Relaxed structures: R-3m SnSb2Te4(0001) on Pnma Sb2S3(100)

5 cells of SnSb2Te4(0001) on 2 of Sb2S3(100), with [10-10] along [010]; the film is strained by +3.6% and +2.3% in the plane and −4.0% along its normal. The learned potential PET-MAD placed the film on the substrate, for up to three pairs of terminations. DFT then relaxed up to 6 Å on each side of the interface, with the rest of the substrate held and the rest of the film rigid, and the same atoms of each slab alone.

The interface (48 S, 52 Sb, 10 Sn and 40 Te atoms), relaxed in r2SCAN+rVV10:
150
Lattice="-7.6777 0 0 -3.8389 -11.2201 0 0 0 64" pbc="T T F"
S -10.566 -9.139 7.565
S -6.727 -9.139 7.565
Sb -8.645 -10.792 8.255
Sb -4.806 -10.792 8.255
S -8.645 -6.275 8.306
S -4.806 -6.275 8.306
S -6.722 -1.448 9.382
S -2.883 -1.448 9.382
Sb -6.726 -7.391 9.493
Sb -2.887 -7.391 9.493
Sb -8.642 -3.622 10.243
Sb -4.803 -3.622 10.243
S -8.642 -9.914 10.525
S -4.803 -9.914 10.525
S -6.724 -4.971 11.277
S -2.885 -4.971 11.277
Sb -6.729 -0.419 11.618
Sb -2.89 -0.419 11.618
S -4.805 -2.197 12.293
S -0.966 -2.197 12.293
S -6.718 -7.751 13.296
S -2.879 -7.751 13.296
Sb -8.637 -5.997 13.948
Sb -4.799 -5.997 13.948
S -8.637 -10.539 14.22
S -4.799 -10.539 14.22
S -6.718 -4.241 15.068
S -2.879 -4.241 15.068
Sb -10.557 -9.272 15.313
Sb -6.718 -9.272 15.313
Sb -4.799 -1.948 15.969
Sb -0.96 -1.948 15.969
S -8.637 -6.979 16.214
S -4.799 -6.979 16.214
S -6.718 -0.681 17.062
S -2.879 -0.681 17.062
Sb -6.718 -5.224 17.334
Sb -2.879 -5.224 17.334
S -8.637 -3.47 17.986
S -4.799 -3.47 17.986
S -10.557 -9.08 19.017
S -6.718 -9.08 19.017
Sb -8.637 -10.834 19.669
Sb -4.799 -10.834 19.669
S -8.637 -6.291 19.941
S -4.799 -6.291 19.941
S -6.718 -1.369 20.79
S -2.879 -1.369 20.79
Sb -6.718 -7.558 21.035
Sb -2.879 -7.558 21.035
Sb -8.637 -3.662 21.691
Sb -4.799 -3.662 21.691
S -8.637 -9.851 21.935
S -4.799 -9.851 21.935
S -6.718 -4.929 22.784
S -2.879 -4.929 22.784
Sb -6.718 -0.387 23.056
Sb -2.879 -0.387 23.056
S -4.799 -2.14 23.708
S -0.96 -2.14 23.708
S -6.719 -7.785 24.73
S -2.881 -7.784 24.724
Sb -8.634 -5.998 25.381
Sb -4.8 -5.999 25.382
S -8.636 -10.554 25.698
S -4.801 -10.556 25.698
S -6.72 -4.266 26.479
S -2.88 -4.263 26.453
Sb -10.557 -9.236 26.761
Sb -6.717 -9.25 26.761
Sb -4.793 -1.805 27.444
Sb -0.969 -1.805 27.446
S -8.645 -7.011 27.629
S -4.794 -7.012 27.631
S -6.72 -0.654 28.601
S -2.882 -0.632 28.621
Sb -2.881 -5.192 28.721
Sb -6.718 -5.154 28.767
S -8.639 -3.481 29.401
S -4.803 -3.479 29.402
Te -10.604 -11.095 32.215
Te -6.742 -8.856 32.196
Te -2.889 -6.62 32.218
Te -2.921 -2.105 32.24
Te -6.738 -4.427 32.314
Sb -8.042 -11.108 33.819
Sb -4.166 -8.879 33.809
Sb -7.978 -6.647 33.848
Sb -4.159 -4.365 33.849
Sb -8.072 -2.09 33.855
Te -5.436 -11.108 35.737
Te -9.292 -8.879 35.775
Te -5.435 -6.621 35.761
Te -1.585 -4.368 35.764
Te -5.425 -2.126 35.753
Sn -10.533 -11.107 37.604
Sn -6.694 -8.863 37.604
Sn -2.855 -6.619 37.604
Sn -6.694 -4.375 37.604
Sn -2.855 -2.131 37.604
Te -7.97 -11.109 39.413
Te -4.131 -8.865 39.413
Te -7.97 -6.621 39.413
Te -4.131 -4.377 39.413
Te -7.97 -2.133 39.413
Sb -5.404 -11.109 41.331
Sb -9.243 -8.865 41.331
Sb -5.404 -6.621 41.331
Sb -1.565 -4.377 41.331
Sb -5.404 -2.133 41.331
Te -10.516 -11.11 42.921
Te -6.677 -8.866 42.921
Te -2.839 -6.622 42.921
Te -6.677 -4.378 42.921
Te -2.839 -2.134 42.921
Te -7.984 -11.112 45.829
Te -4.145 -8.868 45.829
Te -7.984 -6.624 45.829
Te -4.145 -4.38 45.829
Te -7.984 -2.136 45.829
Sb -5.422 -11.106 47.419
Sb -9.26 -8.862 47.419
Sb -5.422 -6.618 47.419
Sb -1.583 -4.374 47.419
Sb -5.422 -2.13 47.419
Te -10.535 -11.11 49.336
Te -6.696 -8.866 49.336
Te -2.857 -6.622 49.336
Te -6.696 -4.378 49.336
Te -2.857 -2.134 49.336
Sn -7.974 -11.107 51.148
Sn -4.135 -8.863 51.148
Sn -7.974 -6.619 51.148
Sn -4.135 -4.375 51.148
Sn -7.974 -2.131 51.148
Te -5.399 -11.108 52.952
Te -9.237 -8.864 52.952
Te -5.399 -6.62 52.952
Te -1.56 -4.376 52.952
Te -5.399 -2.131 52.952
Sb -10.497 -11.104 54.887
Sb -6.658 -8.86 54.887
Sb -2.819 -6.616 54.887
Sb -6.658 -4.372 54.887
Sb -2.819 -2.128 54.887
Te -7.932 -11.108 56.486
Te -4.093 -8.864 56.486
Te -7.932 -6.62 56.486
Te -4.093 -4.377 56.486
Te -7.932 -2.132 56.486

The strained slab of R-3m SnSb2Te4(0001) alone (20 Sb, 10 Sn and 40 Te atoms), relaxed in r2SCAN+rVV10:
70
Lattice="-7.6777 0 0 -3.8389 -11.2201 0 0 0 38.4" pbc="T T F"
Te -10.592 -11.107 7.071
Te -6.754 -8.864 7.074
Te -2.915 -6.619 7.074
Te -6.754 -4.375 7.073
Te -2.914 -2.131 7.072
Sb -8.021 -11.103 8.667
Sb -4.181 -8.859 8.667
Sb -8.019 -6.614 8.667
Sb -4.18 -4.369 8.667
Sb -8.019 -2.126 8.666
Te -5.441 -11.108 10.59
Te -9.279 -8.864 10.59
Te -5.44 -6.62 10.59
Te -1.602 -4.376 10.59
Te -5.441 -2.132 10.591
Sn -10.54 -11.107 12.427
Sn -6.701 -8.863 12.427
Sn -2.862 -6.619 12.427
Sn -6.701 -4.375 12.427
Sn -2.862 -2.131 12.427
Te -7.977 -11.109 14.236
Te -4.138 -8.865 14.236
Te -7.977 -6.621 14.236
Te -4.138 -4.377 14.236
Te -7.977 -2.132 14.236
Sb -5.411 -11.108 16.154
Sb -9.25 -8.864 16.154
Sb -5.411 -6.62 16.154
Sb -1.572 -4.376 16.154
Sb -5.411 -2.132 16.154
Te -10.523 -11.109 17.744
Te -6.684 -8.865 17.744
Te -2.846 -6.621 17.744
Te -6.684 -4.377 17.744
Te -2.846 -2.133 17.744
Te -7.991 -11.111 20.652
Te -4.152 -8.867 20.652
Te -7.991 -6.623 20.652
Te -4.152 -4.379 20.652
Te -7.991 -2.135 20.652
Sb -5.429 -11.106 22.242
Sb -9.267 -8.862 22.242
Sb -5.429 -6.618 22.242
Sb -1.59 -4.374 22.242
Sb -5.429 -2.13 22.242
Te -10.542 -11.109 24.159
Te -6.703 -8.865 24.159
Te -2.864 -6.621 24.159
Te -6.703 -4.377 24.159
Te -2.864 -2.133 24.159
Sn -7.981 -11.107 25.971
Sn -4.142 -8.863 25.971
Sn -7.981 -6.619 25.971
Sn -4.142 -4.375 25.971
Sn -7.981 -2.131 25.971
Te -5.405 -11.107 27.775
Te -9.244 -8.863 27.775
Te -5.405 -6.619 27.775
Te -1.567 -4.375 27.775
Te -5.405 -2.131 27.775
Sb -10.504 -11.104 29.71
Sb -6.665 -8.86 29.71
Sb -2.826 -6.616 29.71
Sb -6.665 -4.372 29.71
Sb -2.826 -2.128 29.71
Te -7.939 -11.108 31.308
Te -4.1 -8.864 31.308
Te -7.939 -6.62 31.308
Te -4.1 -4.376 31.308
Te -7.939 -2.132 31.308
